Relaxed structures: YNb3C3

Biaxial strain was applied to YNb3C3 in the (0001) plane. Positive strain is tensile. Indices refer to the conventional cell of the ordered crystal (P-6m2). The atoms and the rest of the lattice relaxed, so that the only stress is the imposed one.

YNb3C3 (P-6m2), -3% biaxial strain in the (0001) plane, relaxed in PBE (VASP):
{"group": "P-6m2", "cell": {"a": 3.372, "c": 11.165}, "sites": [["C", "1c", "1/3", "2/3", 0], ["C", "2i", "2/3", "1/3", 0.291], ["Nb", "1a", 0, 0, 0], ["Nb", "2h", "1/3", "2/3", 0.2176], ["Y", "1f", "2/3", "1/3", 0.5]]}

YNb3C3 (P-6m2), -1.5% biaxial strain in the (0001) plane, relaxed in PBE (VASP):
{"group": "P-6m2", "cell": {"a": 3.424, "c": 11.037}, "sites": [["C", "1c", "1/3", "2/3", 0], ["C", "2i", "2/3", "1/3", 0.2883], ["Nb", "1a", 0, 0, 0], ["Nb", "2h", "1/3", "2/3", 0.217], ["Y", "1f", "2/3", "1/3", 0.5]]}

YNb3C3 (P-6m2), +1.5% biaxial strain in the (0001) plane, relaxed in PBE (VASP):
{"group": "P-6m2", "cell": {"a": 3.528, "c": 10.666}, "sites": [["C", "1c", "1/3", "2/3", 0], ["C", "2i", "2/3", "1/3", 0.2803], ["Nb", "1a", 0, 0, 0], ["Nb", "2h", "1/3", "2/3", 0.2144], ["Y", "1f", "2/3", "1/3", 0.5]]}

YNb3C3 (P-6m2), +3% biaxial strain in the (0001) plane, relaxed in PBE (VASP):
{"group": "P-6m2", "cell": {"a": 3.58, "c": 10.37}, "sites": [["C", "1c", "1/3", "2/3", 0], ["C", "2i", "2/3", "1/3", 0.2724], ["Nb", "1a", 0, 0, 0], ["Nb", "2h", "1/3", "2/3", 0.2138], ["Y", "1f", "2/3", "1/3", 0.5]]}

YNb3C3 (P-6m2), +3% biaxial strain in the (0001) plane, other dimensions held, relaxed in PBE (VASP):
{"group": "P-6m2", "cell": {"a": 3.58, "c": 10.902}, "sites": [["C", "1c", "1/3", "2/3", 0], ["C", "2i", "2/3", "1/3", 0.2793], ["Nb", "1a", 0, 0, 0], ["Nb", "2h", "1/3", "2/3", 0.214], ["Y", "1f", "2/3", "1/3", 0.5]]}
